Relaxed structures: amorphous Zr69Ti31 oxide

A learned potential made each cell by melting and quenching, and DFT then relaxed it at 0 K.

A cell of the glass, with its volume free (O68Ti11Zr23), relaxed in r2SCAN+rVV10:
102
Lattice="10.7858 0 0 0 10.7858 0 0 0 10.7858" pbc="T T T"
O 9.608 9.709 0.121
O 9.51 1.695 0.216
O 1.094 3.412 0.296
O 6.507 2.545 0.417
Zr 3.316 7.351 0.382
O 1.159 7.292 0.498
Ti 5.384 1.024 0.592
Zr 7.802 8.785 0.617
O 0.942 0.517 0.691
O 3.53 1.002 0.848
O 5.072 6.898 1.13
O 2.819 9.39 1.074
O 6.414 10.44 1.116
Zr 2.783 3.185 1.203
O 10.243 5.45 1.247
O 8.466 3.872 1.312
O 2.942 5.294 1.288
O 7.85 7.125 1.658
Zr 9.771 0.371 1.809
Ti 2.052 10.761 2.052
Ti 7.203 3.015 2.253
Zr 1.086 6.021 2.258
O 8.362 9.748 2.428
O 5.62 1.708 2.649
Zr 8.61 5.627 2.595
Zr 4.649 5.735 2.643
O 2.35 1.779 2.713
O 6.473 4.746 2.656
O 2.829 7.259 2.674
O 0.411 9.905 2.716
O 8.136 1.423 2.879
O 4.05 3.759 2.985
O 5.023 9.371 3.044
O 10.648 1.792 3.228
O 1.383 4.234 3.175
Zr 6.637 10.581 3.375
O 10.377 6.462 3.661
Ti 3.64 8.556 3.805
O 8.344 3.741 3.895
O 2.58 10.199 3.91
Ti 1.301 2.686 4.042
Ti 4.57 2.438 4.168
O 4.915 6.914 4.269
O 8.013 6.266 4.636
Zr 0.59 9.464 4.717
Zr 9.198 1.961 4.762
O 5.106 0.699 4.901
O 7.12 9.222 4.857
O 2.893 2.177 5.098
O 1.899 7.93 5.102
O 9.846 0.014 5.17
O 5.803 3.177 5.311
O 7.559 0.917 5.54
Ti 9.824 6.592 5.511
O 0.179 2.815 5.577
Zr 7.352 4.571 5.611
O 4.202 9.049 5.585
Zr 6.021 7.817 5.757
O 9.938 8.353 5.837
Zr 3.373 0.259 5.958
O 0.364 5.649 6.312
O 1.555 10.175 6.332
O 8.586 3.169 6.383
Zr 8.449 9.912 6.512
Ti 6.145 1.434 6.74
O 6.12 5.863 6.679
O 3.04 6.235 6.934
O 8.783 5.59 6.974
Zr 2.641 8.309 6.979
O 4.285 1.626 7.233
O 7.641 8.049 7.153
Zr 10.291 3.957 7.258
O 6.355 10.44 7.378
O 4.922 7.856 7.592
O 1.746 3.907 7.71
O 3.508 10.056 7.834
O 4.731 4.112 8
Ti 4.569 5.915 7.977
O 6.707 2.391 8.134
O 9.395 10.594 8.122
O 1.085 7.562 8.183
Ti 1.624 5.731 8.253
Zr 3.171 2.794 8.496
Zr 7.698 6.542 8.569
Ti 5.367 9.42 8.687
O 10.27 2.643 8.778
O 1.935 1.325 9.066
O 0 5.259 9.082
O 8.131 4.535 9.415
O 5.937 5.862 9.374
O 3.078 5.966 9.406
O 1.025 9.755 9.415
Zr 10.582 0.728 9.493
Zr 6.242 3.755 9.524
O 4.983 0.252 9.727
O 3.822 8.618 9.706
O 6.604 8.646 9.715
O 8.897 7.437 9.869
Zr 0.017 8.106 9.904
Zr 2.863 10.479 9.992
O 4.1 3.16 10.314
Zr 9.941 3.829 10.575

A cell of the glass, with its volume free (O66Ti10Zr23), relaxed in r2SCAN+rVV10:
99
Lattice="10.6308 0 0 0 10.6308 0 0 0 10.6308" pbc="T T T"
O 8.925 8.397 0.05
Zr 4.525 0.941 0.13
Zr 2.334 3.846 0.187
O 0.404 4.744 0.221
O 6.284 2.194 0.411
O 0.824 7.462 0.367
O 6.481 7.872 0.424
Ti 9.233 4.462 0.476
O 4.086 5.245 0.599
Zr 2.178 9.144 0.719
Ti 4.997 7.025 1.124
O 5.879 10.44 1.157
O 3.674 2.485 1.281
O 7.308 4.314 1.268
Zr 7.744 9.444 1.336
O 3.38 10.603 1.691
O 9.156 5.909 1.943
Ti 10.472 7.346 1.965
O 0.943 0.826 2.109
Zr 7.424 2.266 2.135
O 9.407 2.873 2.178
O 1.632 3.821 2.207
O 4.4 8.135 2.364
O 6.051 6.163 2.575
O 1.482 8.543 2.615
O 8.429 0.479 2.68
O 9.331 8.613 2.686
Zr 2.556 2.036 2.899
Ti 10.2 1.31 3.03
Zr 4.888 10.225 3.048
Ti 7.753 5.297 3.083
O 0.804 6.262 3.171
O 6.744 9.054 3.203
O 6.058 1.288 3.449
O 7.159 3.572 3.718
Ti 0.586 4.327 3.789
O 3.737 3.407 3.935
O 3.408 0.723 4.177
O 0.647 2.433 4.167
Ti 1.842 7.543 4.212
O 7.855 6.677 4.308
Zr 5.646 7.415 4.252
O 9.544 4.806 4.396
O 3.394 6.639 4.451
Zr 8.38 9.425 4.525
O 10.003 0.234 4.673
O 4.501 9.139 4.731
Zr 6.655 2.102 5.246
O 1.57 4.622 5.307
Zr 3.784 4.689 5.326
O 5.62 5.81 5.462
O 1.778 9.11 5.479
O 0.708 6.969 5.62
O 6.793 8.502 5.678
O 7.672 0.281 5.839
Zr 9.322 6.263 5.863
O 9.466 8.398 5.886
Zr 3.284 10.38 5.913
O 8.397 2.762 6.016
O 5.499 3.492 6.238
O 5.218 0.849 6.295
Zr 9.725 1.37 6.354
O 3.07 3.473 6.882
Ti 0.572 8.452 6.864
Ti 1.308 4.061 7.227
Zr 6.199 9.612 7.19
O 0.514 2.484 7.278
O 7.914 6.16 7.317
Zr 6.12 5.268 7.417
O 10.501 5.304 7.398
O 4.121 9.179 7.356
O 2.852 0.987 7.514
O 4.139 5.732 7.583
O 0.444 10.253 7.621
Zr 4.529 2.298 7.702
O 1.782 7.596 8.083
O 5.879 7.655 8.124
O 8.959 0.908 8.174
Zr 3.833 7.498 8.447
O 9.947 7.887 8.361
O 6.342 3.37 8.55
O 7.691 9.265 8.489
O 5.671 0.747 8.88
O 1.898 4.815 8.913
Ti 1.684 0.664 8.974
Zr 9.569 9.809 9.232
Zr 7.551 1.722 9.326
Zr 0.375 6.227 9.254
Zr 7.658 7.315 9.287
O 6.279 5.708 9.546
O 4.074 2.945 9.612
O 9.024 5.817 9.847
O 3.113 10.416 9.794
O 1.561 2.134 9.938
O 8.772 3.087 10.063
O 0.71 10.095 10.244
Zr 5.638 4.126 10.526
O 3.627 7.832 10.48
O 8.333 0.302 10.619

A cell of the glass, with its volume free (O68Ti11Zr23), relaxed in r2SCAN+rVV10:
102
Lattice="10.7472 0 0 0 10.7472 0 0 0 10.7472" pbc="T T T"
Zr 0.079 4.076 0.011
Zr 0.963 0.825 0.244
Ti 3.729 9.065 0.296
O 7.743 10.638 0.307
Zr 6.114 0.957 0.365
Zr 8.844 6.865 0.846
O 1.517 2.65 1.051
O 9.41 8.755 1.071
O 2.626 10.458 1.141
O 4.193 4.406 1.176
O 1.496 7.973 1.316
Zr 7.868 3.595 1.361
Zr 5.01 6.342 1.513
O 9.715 2.861 1.632
O 7.006 6.934 1.603
O 4.351 1.776 1.698
O 0.538 5.108 1.899
O 4.497 8.431 1.901
O 0.123 0.409 2.094
O 6.842 1.883 2.109
Zr 2.406 4.243 2.064
O 8.785 5.26 2.36
Ti 3.482 0.419 2.634
O 6.396 4.474 2.564
O 2.975 6.225 2.637
Ti 5.219 3.063 2.893
Zr 9.409 9.561 2.883
Ti 1.933 7.681 3.016
O 5.112 10.602 3.129
Ti 10.418 1.869 3.176
O 7.302 9.457 3.214
O 8.925 0.784 3.439
O 5.363 6.733 3.526
O 9.122 7.565 3.481
O 3.629 3.55 3.665
Zr 10.385 4.906 3.691
Zr 7.368 6.278 3.718
Zr 6.975 0.577 3.896
O 1.057 3.33 3.851
O 0.436 9.075 3.894
O 2.972 9.171 3.889
Zr 5.158 8.695 4.035
O 2.605 0.999 4.104
O 9.217 3.213 4.191
O 0.926 6.554 4.288
O 5.819 2.28 4.42
O 0.265 0.859 4.9
O 9.002 5.644 5.048
Ti 1.729 10.237 5.031
O 6.756 7.727 5.223
Ti 2.59 3.114 5.28
O 6.544 5.019 5.271
Zr 10.096 7.699 5.378
O 9.069 9.735 5.51
O 6.001 10.297 5.565
O 7.746 1.393 5.736
O 2.673 4.781 5.787
O 3.919 7.415 5.759
Zr 8.078 3.804 5.898
Ti 9.564 0.715 6.045
O 4.088 2.327 6.174
O 1.149 8.615 6.262
Ti 5.843 1.572 6.442
Zr 5.515 6.413 6.47
Zr 2.123 6.602 6.51
O 0.15 6.176 6.686
O 2.444 10.646 6.684
O 9.601 2.699 6.823
Zr 7.289 9.064 6.875
O 1.71 2.597 7.008
O 8.875 7.705 7.024
O 6.694 2.975 7.315
O 10.579 0.481 7.509
O 8.196 5.052 7.673
O 6.078 7.814 7.742
O 5.223 0.777 7.91
Zr 3.346 1.57 7.999
Ti 0.157 2.611 8.028
O 5.22 5.073 7.965
Zr 1.146 9.728 8.209
O 2.681 6.209 8.377
Zr 9.7 6.341 8.363
O 8.111 10.123 8.376
O 0.039 4.357 8.646
O 0.431 7.852 8.678
Zr 6.884 4.252 9.005
O 2.012 0.69 9.223
O 3.847 3.017 9.251
Zr 3.926 4.966 9.641
O 2.514 8.919 9.581
O 8.461 7.656 9.725
O 10.576 2.186 9.847
O 10.554 10.164 9.928
Ti 8.781 9.569 9.973
Zr 1.647 7.065 10.165
O 6.861 2.651 10.349
O 5.87 5.326 10.395
O 10.5 6.202 10.425
O 8.562 4.66 10.489
O 4.939 10.206 10.462
O 2.008 4.967 10.611
O 3.792 7.014 10.686

A cell of the glass, with its volume free (O66Ti10Zr23), relaxed in r2SCAN+rVV10:
99
Lattice="10.5933 0 0 0 10.5933 0 0 0 10.5933" pbc="T T T"
O 0.406 8.588 0.088
O 10.414 2.847 0.217
O 3.183 2.902 0.237
O 1.578 4.648 0.163
Ti 3.509 4.711 0.16
Zr 8.641 4.877 0.428
O 8.388 9.226 0.489
Zr 6.959 0.803 0.602
O 1.992 0.942 1.092
O 5.266 1.834 1.087
Ti 1.344 2.716 1.238
O 7.456 3.439 1.425
O 3.131 9.166 1.429
O 0.499 6.594 1.512
O 8.153 6.831 1.465
O 5.647 7.607 1.584
O 4.431 5.09 1.666
Zr 9.776 8.176 1.731
O 9.807 4.456 2.021
Zr 3.639 7.289 1.951
O 5.969 10.303 2.107
O 8.211 0.899 2.159
Zr 3.939 0.399 2.269
O 0.199 1.874 2.594
Zr 5.62 3.531 2.579
O 1.83 3.825 2.697
Zr 8.901 2.768 2.938
O 3.91 2.346 3.028
O 10.334 9.569 3.101
O 2.188 6.701 3.302
Zr 0.444 5.407 3.365
Zr 6.652 7.126 3.416
O 2.285 0.183 3.56
O 9.703 7.012 3.576
O 6.702 5.125 3.658
Zr 7.026 0.289 3.808
O 6.798 2.42 3.767
O 4.595 7.209 3.782
Ti 0.607 0.521 3.9
O 7.737 8.912 4.048
O 4.835 10.487 4.199
Ti 2.849 3.234 4.285
O 9.666 4.125 4.381
O 4.346 4.444 4.403
O 9.286 1.45 4.581
Zr 9.751 8.479 4.94
O 1.803 4.746 5.03
Zr 3.194 6.271 5.044
O 1.378 2.145 5.13
O 6.411 6.922 5.462
O 0.428 9.998 5.584
O 3.845 2.11 5.677
O 6.532 0.754 5.819
Zr 6.038 4.876 5.785
Ti 4.737 0.3 5.947
Zr 10.168 2.946 5.912
O 0.675 7.333 5.851
O 8.753 7.49 6.38
O 3.175 7.662 6.515
O 4.296 5.47 6.713
O 2.824 0.056 6.833
Ti 2.436 1.843 6.883
Zr 1.624 8.915 6.923
O 5.237 9.248 6.894
O 6.508 3.337 7.039
O 9.901 4.681 6.988
O 8.934 2.006 7.209
Zr 6.919 7.94 7.193
O 0.819 2.503 7.603
O 6.869 5.735 7.572
Zr 10.089 6.47 7.621
O 7.877 9.874 7.591
Zr 7.111 1.364 7.717
O 5.091 0.787 7.994
O 0.035 8.616 8.06
O 3.308 2.621 8.249
Zr 3.629 6.621 8.317
O 1.57 6.408 8.407
Ti 6.649 4.377 8.802
O 2.91 8.837 8.831
Ti 4.715 9.654 8.754
O 5.372 7.697 8.861
O 8.189 7.709 8.917
Zr 9.981 2.208 9.01
Zr 9.209 9.564 9.156
O 0.354 0.36 9.33
O 8.364 3.77 9.268
O 4.55 4.826 9.258
O 6.192 2.437 9.447
O 8.354 0.929 9.538
Ti 4.352 2.012 9.578
O 9.958 5.927 9.703
O 3.76 0.298 9.98
O 6.131 9.779 9.994
O 6.862 5.626 10.228
Ti 1.053 6.318 10.354
Zr 1.871 9.986 10.404
O 3.071 6.666 10.557
Zr 6.866 7.746 10.56
